Relaxed structures from a DFT study of CCHCHCCC adsorbed on Ru(10-11)

They can include metastable forms and reference structures, such as a clean host or a free molecule. Learned potentials proposed many of the starting structures, and made any amorphous part.

A slab (C6H2Ru56), relaxed in rev-vdW-DF2 with the first 28 atoms held:
64
Lattice="9.7555 0 0 -4.8777 9.4871 0 0 0 22.5" pbc="T T F"
Ru 3.493 0 6
Ru 8.371 1.355 6
Ru 3.493 2.711 6
Ru -1.385 4.066 6
Ru 3.493 5.421 6
Ru -1.385 6.777 6
Ru 3.493 8.132 6
Ru 0.866 0 6.343
Ru 5.743 1.355 6.343
Ru 0.866 2.711 6.343
Ru 5.744 4.066 6.343
Ru 0.866 5.421 6.343
Ru 5.744 6.777 6.343
Ru 0.866 8.132 6.343
Ru 7.241 0 8.058
Ru 2.363 1.355 8.058
Ru 7.241 2.711 8.058
Ru 2.363 4.066 8.058
Ru -2.515 5.421 8.058
Ru 2.363 6.777 8.058
Ru -2.515 8.132 8.058
Ru 4.614 0 8.401
Ru -0.264 1.355 8.401
Ru 4.614 2.711 8.401
Ru -0.264 4.066 8.401
Ru 4.614 5.421 8.401
Ru -0.264 6.777 8.401
Ru 4.614 8.132 8.401
Ru 1.245 2.726 10.137
Ru 6.105 4.074 10.111
Ru 1.222 5.422 10.143
Ru 1.21 8.132 10.134
Ru -3.646 9.475 10.147
Ru 6.101 1.364 10.154
Ru 6.086 6.782 10.163
Ru 3.5 4.086 10.45
Ru 8.361 0.006 10.475
Ru 3.461 1.349 10.46
Ru 8.351 2.715 10.456
Ru -1.418 5.421 10.498
Ru 3.461 6.779 10.493
Ru -1.412 8.125 10.495
Ru 0.141 1.357 12.114
Ru 4.994 5.417 12.142
Ru 0.126 6.778 12.141
Ru 4.986 8.119 12.141
Ru 5.017 0.019 12.17
Ru 4.989 2.69 12.201
Ru 0.109 4.089 12.207
Ru 2.345 5.436 12.424
Ru -2.549 6.755 12.435
Ru 2.323 8.133 12.416
Ru 7.26 1.319 12.478
Ru 2.399 2.763 12.505
Ru 7.187 4.076 12.497
Ru -2.494 9.419 12.579
C 3.792 1.435 13.361
C -1.238 2.778 13.406
C 0.005 2.551 13.908
C 1.234 1.921 13.982
C 3.274 0.699 14.486
C 1.869 0.829 14.693
H 3.884 0.039 15.108
H 1.342 0.251 15.457

A slab (C6H2Ru56), relaxed in rev-vdW-DF2 with the first 28 atoms held:
64
Lattice="9.7555 0 0 -4.8777 9.4871 0 0 0 22.5" pbc="T T F"
Ru 3.493 0 6
Ru 8.371 1.355 6
Ru 3.493 2.711 6
Ru -1.385 4.066 6
Ru 3.493 5.421 6
Ru -1.385 6.777 6
Ru 3.493 8.132 6
Ru 0.866 0 6.343
Ru 5.743 1.355 6.343
Ru 0.866 2.711 6.343
Ru 5.744 4.066 6.343
Ru 0.866 5.421 6.343
Ru 5.744 6.777 6.343
Ru 0.866 8.132 6.343
Ru 7.241 0 8.058
Ru 2.363 1.355 8.058
Ru 7.241 2.711 8.058
Ru 2.363 4.066 8.058
Ru -2.515 5.421 8.058
Ru 2.363 6.777 8.058
Ru -2.515 8.132 8.058
Ru 4.614 0 8.401
Ru -0.264 1.355 8.401
Ru 4.614 2.711 8.401
Ru -0.264 4.066 8.401
Ru 4.614 5.421 8.401
Ru -0.264 6.777 8.401
Ru 4.614 8.132 8.401
Ru 1.232 2.733 10.149
Ru 6.083 4.074 10.135
Ru 6.104 6.788 10.142
Ru 1.227 8.132 10.109
Ru -3.634 9.475 10.136
Ru 6.104 1.352 10.154
Ru 1.208 5.425 10.162
Ru 8.348 0.001 10.46
Ru 3.462 1.365 10.461
Ru -1.394 2.716 10.474
Ru 3.467 4.081 10.494
Ru -1.418 5.428 10.492
Ru 3.458 6.787 10.497
Ru -1.378 8.117 10.45
Ru 0.143 1.368 12.113
Ru 0.106 4.089 12.143
Ru 5.007 5.431 12.138
Ru 0.122 6.791 12.143
Ru 4.988 0.029 12.2
Ru 5.016 2.699 12.169
Ru 4.99 8.117 12.208
Ru 7.198 4.071 12.414
Ru 2.33 5.446 12.432
Ru -2.525 6.77 12.428
Ru 7.262 1.401 12.477
Ru 2.31 8.131 12.498
Ru -2.479 9.445 12.506
Ru 2.384 2.79 12.583
C 3.79 1.281 13.362
C 3.643 9.42 13.404
C 0.007 0.17 13.905
C 1.233 0.808 13.979
C 3.275 2.02 14.487
C 1.869 1.898 14.691
H 3.89 2.674 15.111
H 1.344 2.476 15.456

A slab (C6H2Ru56), relaxed in rev-vdW-DF2 with the first 28 atoms held:
64
Lattice="9.7555 0 0 -4.8777 9.4871 0 0 0 22.5" pbc="T T F"
Ru 3.493 0 6
Ru 8.371 1.355 6
Ru 3.493 2.711 6
Ru -1.385 4.066 6
Ru 3.493 5.421 6
Ru -1.385 6.777 6
Ru 3.493 8.132 6
Ru 0.866 0 6.343
Ru 5.743 1.355 6.343
Ru 0.866 2.711 6.343
Ru 5.744 4.066 6.343
Ru 0.866 5.421 6.343
Ru 5.744 6.777 6.343
Ru 0.866 8.132 6.343
Ru 7.241 0 8.058
Ru 2.363 1.355 8.058
Ru 7.241 2.711 8.058
Ru 2.363 4.066 8.058
Ru -2.515 5.421 8.058
Ru 2.363 6.777 8.058
Ru -2.515 8.132 8.058
Ru 4.614 0 8.401
Ru -0.264 1.355 8.401
Ru 4.614 2.711 8.401
Ru -0.264 4.066 8.401
Ru 4.614 5.421 8.401
Ru -0.264 6.777 8.401
Ru 4.614 8.132 8.401
Ru 6.099 4.068 10.12
Ru 1.22 5.431 10.133
Ru 6.089 6.778 10.149
Ru 1.228 8.139 10.135
Ru -3.645 9.475 10.135
Ru 6.1 1.358 10.164
Ru 1.238 2.725 10.164
Ru 8.364 0.019 10.488
Ru 3.467 1.352 10.45
Ru -1.389 2.711 10.459
Ru 3.495 4.083 10.466
Ru -1.412 5.431 10.484
Ru 3.463 6.781 10.483
Ru -1.39 8.131 10.487
Ru 4.999 5.42 12.143
Ru 0.125 6.785 12.145
Ru 4.975 8.101 12.137
Ru 5.023 0.036 12.215
Ru 0.155 1.387 12.227
Ru 5.01 2.701 12.191
Ru 0.074 4.106 12.171
Ru 2.317 5.429 12.407
Ru -2.549 6.757 12.417
Ru 2.332 8.143 12.427
Ru 7.28 1.331 12.481
Ru 2.361 2.828 12.484
Ru 7.213 4.074 12.46
Ru -2.557 9.358 12.47
C 3.851 1.319 13.354
C -1.154 2.723 13.355
C 2.642 1.315 13.987
C 1.32 1.776 14.049
C -0.766 2.731 14.752
C 0.47 2.239 15.105
H -1.436 3.155 15.507
H 0.813 2.222 16.143

A slab (C6H2Ru56), relaxed in rev-vdW-DF2 with the first 28 atoms held:
64
Lattice="9.7555 0 0 -4.8777 9.4871 0 0 0 22.5" pbc="T T F"
Ru 3.493 0 6
Ru 8.371 1.355 6
Ru 3.493 2.711 6
Ru -1.385 4.066 6
Ru 3.493 5.421 6
Ru -1.385 6.777 6
Ru 3.493 8.132 6
Ru 0.866 0 6.343
Ru 5.743 1.355 6.343
Ru 0.866 2.711 6.343
Ru 5.744 4.066 6.343
Ru 0.866 5.421 6.343
Ru 5.744 6.777 6.343
Ru 0.866 8.132 6.343
Ru 7.241 0 8.058
Ru 2.363 1.355 8.058
Ru 7.241 2.711 8.058
Ru 2.363 4.066 8.058
Ru -2.515 5.421 8.058
Ru 2.363 6.777 8.058
Ru -2.515 8.132 8.058
Ru 4.614 0 8.401
Ru -0.264 1.355 8.401
Ru 4.614 2.711 8.401
Ru -0.264 4.066 8.401
Ru 4.614 5.421 8.401
Ru -0.264 6.777 8.401
Ru 4.614 8.132 8.401
Ru 1.226 2.711 10.144
Ru 6.098 4.07 10.117
Ru 6.104 6.775 10.126
Ru 1.217 8.139 10.128
Ru 6.11 1.36 10.153
Ru 1.199 5.427 10.151
Ru -3.638 9.477 10.163
Ru 8.365 0.006 10.477
Ru 3.469 1.366 10.454
Ru 8.363 2.7 10.487
Ru 3.468 4.071 10.482
Ru -1.413 5.418 10.484
Ru 3.466 6.79 10.481
Ru -1.406 8.112 10.466
Ru 5.013 0.007 12.127
Ru 0.108 4.079 12.143
Ru 4.995 5.428 12.128
Ru 0.096 6.771 12.141
Ru 0.217 1.385 12.243
Ru 5.001 2.688 12.207
Ru 4.995 8.105 12.197
Ru 7.18 4.06 12.409
Ru 2.322 5.45 12.417
Ru -2.539 6.73 12.42
Ru 7.268 1.431 12.494
Ru 2.38 2.85 12.466
Ru 2.303 8.074 12.471
Ru -2.413 9.392 12.586
C 3.702 1.601 13.358
C 3.391 9.435 13.441
C 4.691 9.386 13.851
C 1.002 0.609 14.033
C 3.461 0.746 14.474
C 2.148 0.299 14.81
H 4.295 0.334 15.056
H -2.831 9.038 15.603
